Relaxed structures from a DFT study of W (Im-3m); in shear on (112) along [11-1]

They can include metastable forms, forms that only their symmetry keeps from distorting, and reference structures, such as a clean host or a free molecule. Many lattices were held, and may come from another functional.

The crystal (W), relaxed in r2SCAN with its shear strain held at 1.4% and its other strains free:
{"group": "C2/m", "cell": {"a": 3.147, "b": 4.477, "c": 2.742, "beta": 124.71}, "sites": [["W", "2a", 0, 0, 0]]}

The crystal (W), relaxed in r2SCAN with its shear strain held at 3.5% and its other strains free:
{"group": "C2/m", "cell": {"a": 3.12, "b": 4.473, "c": 2.741, "beta": 123.83}, "sites": [["W", "2a", 0, 0, 0]]}

The crystal (W), relaxed in r2SCAN with its shear strain held at 7% and its other strains free:
{"group": "C2/m", "cell": {"a": 3.079, "b": 4.471, "c": 2.733, "beta": 122.21}, "sites": [["W", "2a", 0, 0, 0]]}

The crystal (W), relaxed in r2SCAN with its shear strain held at 10.5% and its other strains free:
{"group": "C2/m", "cell": {"a": 3.044, "b": 4.471, "c": 2.721, "beta": 120.45}, "sites": [["W", "2a", 0, 0, 0]]}

The crystal (W), relaxed in r2SCAN with its shear strain held at 14% and its other strains free:
{"group": "C2/m", "cell": {"a": 3.015, "b": 4.471, "c": 2.709, "beta": 118.62}, "sites": [["W", "2a", 0, 0, 0]]}

The crystal (W), relaxed in r2SCAN with its shear strain held at 17.5% and its other strains free:
{"group": "C2/m", "cell": {"a": 2.989, "b": 4.473, "c": 2.7, "beta": 116.81}, "sites": [["W", "2a", 0, 0, 0]]}

The crystal (W), relaxed in r2SCAN with its shear strain held at 21% and its other strains free:
{"group": "C2/m", "cell": {"a": 2.961, "b": 4.483, "c": 2.692, "beta": 115.01}, "sites": [["W", "2a", 0, 0, 0]]}

The crystal (W), relaxed in r2SCAN with its shear strain held at 24.5% and its other strains free:
{"group": "C2/m", "cell": {"a": 2.934, "b": 4.5, "c": 2.685, "beta": 113.22}, "sites": [["W", "2a", 0, 0, 0]]}

The crystal (W), relaxed in r2SCAN with its shear strain held at 28% and its other strains free:
{"group": "C2/m", "cell": {"a": 2.911, "b": 4.516, "c": 2.679, "beta": 111.4}, "sites": [["W", "2a", 0, 0, 0]]}

The crystal (W), relaxed in r2SCAN with its shear strain held at 31.5% and its other strains free:
{"group": "C2/m", "cell": {"a": 2.89, "b": 4.534, "c": 2.673, "beta": 109.56}, "sites": [["W", "2a", 0, 0, 0]]}

The crystal (W), relaxed in r2SCAN with its shear strain held at 35% and its other strains free:
{"group": "C2/m", "cell": {"a": 2.873, "b": 4.551, "c": 2.667, "beta": 107.7}, "sites": [["W", "2a", 0, 0, 0]]}

The crystal (W), relaxed in r2SCAN with its shear strain held at 42% and its other strains free:
{"group": "C2/m", "cell": {"a": 2.862, "b": 4.565, "c": 2.654, "beta": 103.81}, "sites": [["W", "2a", 0, 0, 0]]}

The crystal (W), relaxed in r2SCAN with its shear strain held at 38.5% and its other strains free:
{"group": "C2/m", "cell": {"a": 2.865, "b": 4.559, "c": 2.661, "beta": 105.77}, "sites": [["W", "2a", 0, 0, 0]]}

The crystal (W), relaxed in PBEsol with its shear strain held at 1.4% and its other strains free:
{"group": "C2/m", "cell": {"a": 3.134, "b": 4.458, "c": 2.731, "beta": 124.7}, "sites": [["W", "2a", 0, 0, 0]]}

The crystal (W), relaxed in PBEsol with its shear strain held at 3.5% and its other strains free:
{"group": "C2/m", "cell": {"a": 3.107, "b": 4.456, "c": 2.728, "beta": 123.82}, "sites": [["W", "2a", 0, 0, 0]]}

The crystal (W), relaxed in PBEsol with its shear strain held at 7% and its other strains free:
{"group": "C2/m", "cell": {"a": 3.065, "b": 4.453, "c": 2.722, "beta": 122.23}, "sites": [["W", "2a", 0, 0, 0]]}

The crystal (W), relaxed in PBEsol with its shear strain held at 10.5% and its other strains free:
{"group": "C2/m", "cell": {"a": 3.03, "b": 4.454, "c": 2.711, "beta": 120.49}, "sites": [["W", "2a", 0, 0, 0]]}

The crystal (W), relaxed in PBEsol with its shear strain held at 14% and its other strains free:
{"group": "C2/m", "cell": {"a": 2.999, "b": 4.457, "c": 2.7, "beta": 118.69}, "sites": [["W", "2a", 0, 0, 0]]}

The crystal (W), relaxed in PBEsol with its shear strain held at 17.5% and its other strains free:
{"group": "C2/m", "cell": {"a": 2.971, "b": 4.462, "c": 2.69, "beta": 116.87}, "sites": [["W", "2a", 0, 0, 0]]}

The crystal (W), relaxed in PBEsol with its shear strain held at 21% and its other strains free:
{"group": "C2/m", "cell": {"a": 2.944, "b": 4.472, "c": 2.681, "beta": 115.05}, "sites": [["W", "2a", 0, 0, 0]]}

The crystal (W), relaxed in PBEsol with its shear strain held at 24.5% and its other strains free:
{"group": "C2/m", "cell": {"a": 2.917, "b": 4.489, "c": 2.674, "beta": 113.25}, "sites": [["W", "2a", 0, 0, 0]]}

The crystal (W), relaxed in PBEsol with its shear strain held at 28% and its other strains free:
{"group": "C2/m", "cell": {"a": 2.893, "b": 4.507, "c": 2.666, "beta": 111.42}, "sites": [["W", "2a", 0, 0, 0]]}

The crystal (W), relaxed in PBEsol with its shear strain held at 31.5% and its other strains free:
{"group": "C2/m", "cell": {"a": 2.871, "b": 4.526, "c": 2.66, "beta": 109.58}, "sites": [["W", "2a", 0, 0, 0]]}

The crystal (W), relaxed in PBEsol with its shear strain held at 38.5% and its other strains free:
{"group": "C2/m", "cell": {"a": 2.838, "b": 4.566, "c": 2.645, "beta": 105.78}, "sites": [["W", "2a", 0, 0, 0]]}

The crystal (W), relaxed in PBEsol with its shear strain held at 42% and its other strains free:
{"group": "C2/m", "cell": {"a": 2.82, "b": 4.598, "c": 2.636, "beta": 103.88}, "sites": [["W", "2a", 0, 0, 0]]}

The crystal (W), relaxed in PBEsol with its shear strain held at 35% and its other strains free:
{"group": "C2/m", "cell": {"a": 2.853, "b": 4.546, "c": 2.653, "beta": 107.7}, "sites": [["W", "2a", 0, 0, 0]]}

The crystal (W), relaxed in RPBE with its shear strain held at 1.4% and its other strains free:
{"group": "C2/m", "cell": {"a": 3.176, "b": 4.518, "c": 2.767, "beta": 124.71}, "sites": [["W", "2a", 0, 0, 0]]}

The crystal (W), relaxed in RPBE with its shear strain held at 3.5% and its other strains free:
{"group": "C2/m", "cell": {"a": 3.148, "b": 4.516, "c": 2.765, "beta": 123.82}, "sites": [["W", "2a", 0, 0, 0]]}

The crystal (W), relaxed in RPBE with its shear strain held at 7% and its other strains free:
{"group": "C2/m", "cell": {"a": 3.105, "b": 4.515, "c": 2.758, "beta": 122.23}, "sites": [["W", "2a", 0, 0, 0]]}

The crystal (W), relaxed in RPBE with its shear strain held at 10.5% and its other strains free:
{"group": "C2/m", "cell": {"a": 3.069, "b": 4.515, "c": 2.748, "beta": 120.5}, "sites": [["W", "2a", 0, 0, 0]]}

The crystal (W), relaxed in RPBE with its shear strain held at 14% and its other strains free:
{"group": "C2/m", "cell": {"a": 3.038, "b": 4.518, "c": 2.736, "beta": 118.69}, "sites": [["W", "2a", 0, 0, 0]]}

The crystal (W), relaxed in RPBE with its shear strain held at 17.5% and its other strains free:
{"group": "C2/m", "cell": {"a": 3.01, "b": 4.523, "c": 2.727, "beta": 116.89}, "sites": [["W", "2a", 0, 0, 0]]}

The crystal (W), relaxed in RPBE with its shear strain held at 21% and its other strains free:
{"group": "C2/m", "cell": {"a": 2.984, "b": 4.533, "c": 2.719, "beta": 115.08}, "sites": [["W", "2a", 0, 0, 0]]}

The crystal (W), relaxed in RPBE with its shear strain held at 24.5% and its other strains free:
{"group": "C2/m", "cell": {"a": 2.956, "b": 4.55, "c": 2.712, "beta": 113.29}, "sites": [["W", "2a", 0, 0, 0]]}

The crystal (W), relaxed in RPBE with its shear strain held at 28% and its other strains free:
{"group": "C2/m", "cell": {"a": 2.932, "b": 4.569, "c": 2.706, "beta": 111.47}, "sites": [["W", "2a", 0, 0, 0]]}

The crystal (W), relaxed in RPBE with its shear strain held at 31.5% and its other strains free:
{"group": "C2/m", "cell": {"a": 2.909, "b": 4.59, "c": 2.7, "beta": 109.64}, "sites": [["W", "2a", 0, 0, 0]]}

The crystal (W), relaxed in RPBE with its shear strain held at 38.5% and its other strains free:
{"group": "C2/m", "cell": {"a": 2.877, "b": 4.629, "c": 2.688, "beta": 105.88}, "sites": [["W", "2a", 0, 0, 0]]}

The crystal (W), relaxed in RPBE with its shear strain held at 42% and its other strains free:
{"group": "C2/m", "cell": {"a": 2.866, "b": 4.649, "c": 2.68, "beta": 103.94}, "sites": [["W", "2a", 0, 0, 0]]}

The crystal (W), relaxed in RPBE with its shear strain held at 35% and its other strains free:
{"group": "C2/m", "cell": {"a": 2.892, "b": 4.608, "c": 2.694, "beta": 107.77}, "sites": [["W", "2a", 0, 0, 0]]}
